Relaxed structures from a DFT study of a free-standing (100) film of 5 cation layers cut from rock salt (Fm-3m) MgO; bare

They can include metastable forms, forms that only their symmetry keeps from distorting, and reference structures, such as a clean host or a free molecule. Many lattices were held, and may come from another functional. Learned potentials proposed many of the starting structures, and made any amorphous part.

A film (5 Mg and 5 O atoms), relaxed in r2SCAN+rVV10:
10
Lattice="2.9606 0 0 0 2.9606 0 0 0 22.4" pbc="T T F"
O 0.001 0.007 6.986
Mg 1.481 1.487 7.029
Mg 0.001 0.007 9.101
O 1.481 1.487 9.108
O 0.001 0.007 11.2
Mg 1.482 1.487 11.2
Mg 0.002 0.007 13.299
O 1.482 1.487 13.292
O 0.002 0.007 15.414
Mg 1.482 1.487 15.371
